Relaxed surfaces of Rh3GeZnTe (P4/nmm)

Miller indices refer to the conventional cell with roughly a = 4.1 Å, c = 12.6 Å. A slab's termination, or an adsorbate's site, needn't be the most stable one. Unless it was free, the lattice is the bulk crystal's, which may come from another functional.

A (001) slab (2 Ge, 6 Rh, 2 Te and 2 Zn atoms), relaxed in RPBE:
12
Lattice="4.1201 0 0 0 4.1201 0 0 0 24.1312" pbc="T T F"
Te 2.06 0 7.124
Rh 0 0 8.805
Rh 2.06 2.06 8.805
Zn 0 2.06 10.346
Ge 2.06 0 10.493
Rh 0 0 12.066
Rh 2.06 2.06 12.066
Ge 0 2.06 13.639
Zn 2.06 0 13.785
Rh 0 0 15.326
Rh 2.06 2.06 15.326
Te 0 2.06 17.007

A (001) slab with H added as an adsorbate (8 Ge, 1 H, 24 Rh, 8 Te and 8 Zn atoms), relaxed in RPBE with the first 28 atoms held:
49
Lattice="8.2403 0 0 0 8.2403 0 0 0 24.1312" pbc="T T F"
Te 2.06 0 5.874
Te 6.18 0 5.874
Te 2.06 4.12 5.874
Te 6.18 4.12 5.874
Rh 0 0 7.555
Rh 4.12 0 7.555
Rh 2.06 2.06 7.555
Rh 6.18 2.06 7.555
Rh 0 4.12 7.555
Rh 4.12 4.12 7.555
Rh 2.06 6.18 7.555
Rh 6.18 6.18 7.555
Zn 0 2.06 9.096
Zn 4.12 2.06 9.096
Zn 0 6.18 9.096
Zn 4.12 6.18 9.096
Ge 2.06 0 9.243
Ge 6.18 0 9.243
Ge 2.06 4.12 9.243
Ge 6.18 4.12 9.243
Rh 0 0 10.816
Rh 4.12 0 10.816
Rh 2.06 2.06 10.816
Rh 6.18 2.06 10.816
Rh 0 4.12 10.816
Rh 4.12 4.12 10.816
Rh 2.06 6.18 10.816
Rh 6.18 6.18 10.816
Ge 4.124 2.056 12.401
Ge 8.239 2.052 12.394
Ge 4.129 6.182 12.394
Ge 8.237 6.183 12.391
Zn 2.031 0.006 12.538
Zn 2.074 4.107 12.525
Zn 6.174 4.149 12.538
Zn 6.199 8.221 12.484
Rh 0.002 4.126 14.049
Rh 2.054 6.179 14.049
Rh 2.049 2.045 14.086
Rh 6.198 2.052 14.056
Rh 4.135 4.131 14.086
Rh 4.128 8.223 14.056
Rh 6.193 6.208 14.222
Rh 8.212 8.227 14.222
H 6.493 7.927 14.564
Te 0.016 2.133 15.8
Te 4.116 2.065 15.767
Te 0.101 6.08 15.829
Te 4.047 6.164 15.8

A (001) slab with H added as an adsorbate (8 Ge, 1 H, 24 Rh, 8 Te and 8 Zn atoms), relaxed in RPBE with the first 28 atoms held:
49
Lattice="8.2403 0 0 0 8.2403 0 0 0 24.1312" pbc="T T F"
Te 2.06 0 5.874
Te 6.18 0 5.874
Te 2.06 4.12 5.874
Te 6.18 4.12 5.874
Rh 0 0 7.555
Rh 4.12 0 7.555
Rh 2.06 2.06 7.555
Rh 6.18 2.06 7.555
Rh 0 4.12 7.555
Rh 4.12 4.12 7.555
Rh 2.06 6.18 7.555
Rh 6.18 6.18 7.555
Zn 0 2.06 9.096
Zn 4.12 2.06 9.096
Zn 0 6.18 9.096
Zn 4.12 6.18 9.096
Ge 2.06 0 9.243
Ge 6.18 0 9.243
Ge 2.06 4.12 9.243
Ge 6.18 4.12 9.243
Rh 0 0 10.816
Rh 4.12 0 10.816
Rh 2.06 2.06 10.816
Rh 6.18 2.06 10.816
Rh 0 4.12 10.816
Rh 4.12 4.12 10.816
Rh 2.06 6.18 10.816
Rh 6.18 6.18 10.816
Ge 4.126 2.059 12.397
Ge 8.236 2.056 12.394
Ge 4.126 6.182 12.397
Ge 8.236 6.184 12.394
Zn 2.03 0 12.537
Zn 6.197 0 12.462
Zn 2.073 4.12 12.525
Zn 6.176 4.12 12.545
Rh 4.127 0 14.056
Rh 6.196 2.021 14.135
Rh 2.051 2.056 14.068
Rh 0 4.12 14.053
Rh 4.14 4.12 14.083
Rh 2.051 6.185 14.068
Rh 6.196 6.219 14.135
Rh 8.213 0 14.219
H 6.474 0 14.479
Te 0.054 2.143 15.814
Te 4.082 2.07 15.782
Te 0.054 6.097 15.814
Te 4.082 6.17 15.782

A (001) slab with H added as an adsorbate (8 Ge, 1 H, 24 Rh, 8 Te and 8 Zn atoms), relaxed in RPBE with the first 28 atoms held:
49
Lattice="8.2403 0 0 0 8.2403 0 0 0 24.1312" pbc="T T F"
Te 2.06 0 5.874
Te 6.18 0 5.874
Te 2.06 4.12 5.874
Te 6.18 4.12 5.874
Rh 0 0 7.555
Rh 4.12 0 7.555
Rh 2.06 2.06 7.555
Rh 6.18 2.06 7.555
Rh 0 4.12 7.555
Rh 4.12 4.12 7.555
Rh 2.06 6.18 7.555
Rh 6.18 6.18 7.555
Zn 0 2.06 9.096
Zn 4.12 2.06 9.096
Zn 0 6.18 9.096
Zn 4.12 6.18 9.096
Ge 2.06 0 9.243
Ge 6.18 0 9.243
Ge 2.06 4.12 9.243
Ge 6.18 4.12 9.243
Rh 0 0 10.816
Rh 4.12 0 10.816
Rh 2.06 2.06 10.816
Rh 6.18 2.06 10.816
Rh 0 4.12 10.816
Rh 4.12 4.12 10.816
Rh 2.06 6.18 10.816
Rh 6.18 6.18 10.816
Zn 2.06 0 12.443
Ge 0.003 2.057 12.397
Ge 4.117 2.057 12.397
Ge 0.003 6.183 12.397
Ge 4.117 6.183 12.397
Zn 6.18 0 12.547
Zn 2.06 4.12 12.547
Zn 6.18 4.12 12.526
Rh 0.038 0 14.137
Rh 4.082 0 14.137
Rh 2.06 2.022 14.137
Rh 6.18 2.053 14.07
Rh 0.007 4.12 14.07
Rh 4.113 4.12 14.07
Rh 2.06 6.218 14.137
Rh 6.18 6.187 14.07
H 2.06 0 14.409
Te 4.166 2.106 15.799
Te 8.195 2.106 15.799
Te 4.166 6.135 15.799
Te 8.195 6.135 15.799

A (001) slab with H added as an adsorbate (8 Ge, 1 H, 24 Rh, 8 Te and 8 Zn atoms), relaxed in RPBE with the first 28 atoms held:
49
Lattice="8.2403 0 0 0 8.2403 0 0 0 24.1312" pbc="T T F"
Te 2.06 0 5.874
Te 6.18 0 5.874
Te 2.06 4.12 5.874
Te 6.18 4.12 5.874
Rh 0 0 7.555
Rh 4.12 0 7.555
Rh 2.06 2.06 7.555
Rh 6.18 2.06 7.555
Rh 0 4.12 7.555
Rh 4.12 4.12 7.555
Rh 2.06 6.18 7.555
Rh 6.18 6.18 7.555
Zn 0 2.06 9.096
Zn 4.12 2.06 9.096
Zn 0 6.18 9.096
Zn 4.12 6.18 9.096
Ge 2.06 0 9.243
Ge 6.18 0 9.243
Ge 2.06 4.12 9.243
Ge 6.18 4.12 9.243
Rh 0 0 10.816
Rh 4.12 0 10.816
Rh 2.06 2.06 10.816
Rh 6.18 2.06 10.816
Rh 0 4.12 10.816
Rh 4.12 4.12 10.816
Rh 2.06 6.18 10.816
Rh 6.18 6.18 10.816
Ge 0 2.035 12.388
Ge 4.12 2.056 12.394
Ge 0 6.205 12.388
Ge 4.12 6.184 12.394
Zn 2.109 4.12 12.506
Zn 6.131 4.12 12.506
Zn 2.028 0 12.557
Zn 6.213 0 12.557
Rh 0 4.12 13.908
Rh 4.12 0 14.057
Rh 2.059 2.071 14.077
Rh 6.181 2.071 14.077
Rh 4.12 4.12 14.111
Rh 2.059 6.169 14.077
Rh 6.181 6.169 14.077
Rh 0 0 14.264
Te 4.12 2.05 15.77
Te 0 2.265 15.766
Te 0 5.976 15.766
Te 4.12 6.191 15.77
H 0 0 15.86

A (001) slab with O2H added as an adsorbate (8 Ge, 1 H, 2 O, 24 Rh, 8 Te and 8 Zn atoms), relaxed in RPBE with the first 28 atoms held:
51
Lattice="8.2403 0 0 0 8.2403 0 0 0 24.1312" pbc="T T F"
Te 2.06 0 5.874
Te 6.18 0 5.874
Te 2.06 4.12 5.874
Te 6.18 4.12 5.874
Rh 0 0 7.555
Rh 4.12 0 7.555
Rh 2.06 2.06 7.555
Rh 6.18 2.06 7.555
Rh 0 4.12 7.555
Rh 4.12 4.12 7.555
Rh 2.06 6.18 7.555
Rh 6.18 6.18 7.555
Zn 0 2.06 9.096
Zn 4.12 2.06 9.096
Zn 0 6.18 9.096
Zn 4.12 6.18 9.096
Ge 2.06 0 9.243
Ge 6.18 0 9.243
Ge 2.06 4.12 9.243
Ge 6.18 4.12 9.243
Rh 0 0 10.816
Rh 4.12 0 10.816
Rh 2.06 2.06 10.816
Rh 6.18 2.06 10.816
Rh 0 4.12 10.816
Rh 4.12 4.12 10.816
Rh 2.06 6.18 10.816
Rh 6.18 6.18 10.816
Ge 4.127 2.056 12.392
Ge 8.237 2.062 12.403
Ge 0.005 6.174 12.393
Ge 4.12 6.18 12.388
Zn 2.062 4.12 12.54
Zn 6.178 4.122 12.533
Zn 2.059 8.239 12.541
Zn 6.183 8.239 12.541
Rh 0 0.009 14.089
Rh 2.053 2.06 14.078
Rh 6.168 2.067 14.066
Rh 4.127 4.115 14.085
Rh 8.233 4.128 14.069
Rh 2.066 6.175 14.08
Rh 6.186 6.174 14.083
Rh 4.126 8.235 14.079
Te 0.067 2.001 15.815
Te 4.116 2.056 15.755
Te 0.002 6.181 15.755
Te 4.118 6.182 15.757
O 1.305 0.889 17.38
O 1.079 1.443 18.702
H 0.486 0.772 19.093

A (001) slab with O2H added as an adsorbate (8 Ge, 1 H, 2 O, 24 Rh, 8 Te and 8 Zn atoms), relaxed in RPBE with the first 28 atoms held:
51
Lattice="8.2403 0 0 0 8.2403 0 0 0 24.1312" pbc="T T F"
Te 2.06 0 5.874
Te 6.18 0 5.874
Te 2.06 4.12 5.874
Te 6.18 4.12 5.874
Rh 0 0 7.555
Rh 4.12 0 7.555
Rh 2.06 2.06 7.555
Rh 6.18 2.06 7.555
Rh 0 4.12 7.555
Rh 4.12 4.12 7.555
Rh 2.06 6.18 7.555
Rh 6.18 6.18 7.555
Zn 0 2.06 9.096
Zn 4.12 2.06 9.096
Zn 0 6.18 9.096
Zn 4.12 6.18 9.096
Ge 2.06 0 9.243
Ge 6.18 0 9.243
Ge 2.06 4.12 9.243
Ge 6.18 4.12 9.243
Rh 0 0 10.816
Rh 4.12 0 10.816
Rh 2.06 2.06 10.816
Rh 6.18 2.06 10.816
Rh 0 4.12 10.816
Rh 4.12 4.12 10.816
Rh 2.06 6.18 10.816
Rh 6.18 6.18 10.816
Ge 4.116 2.066 12.387
Ge 8.239 2.059 12.402
Ge 4.121 6.179 12.392
Ge 8.235 6.187 12.382
Zn 6.174 0.004 12.539
Zn 2.06 4.125 12.536
Zn 6.178 4.118 12.544
Zn 2.066 8.235 12.53
Rh 4.115 0.01 14.085
Rh 2.077 2.058 14.067
Rh 6.178 2.06 14.108
Rh 0.001 4.13 14.085
Rh 4.115 4.123 14.086
Rh 2.051 6.185 14.088
Rh 6.177 6.185 14.087
Rh 0.003 8.213 14.059
Te 8.218 2.101 15.746
Te 4.114 2.058 15.77
Te 0.001 6.18 15.771
Te 4.116 6.184 15.76
O 7.882 2.823 17.864
O 6.694 3.626 18.08
H 6.127 2.991 18.561
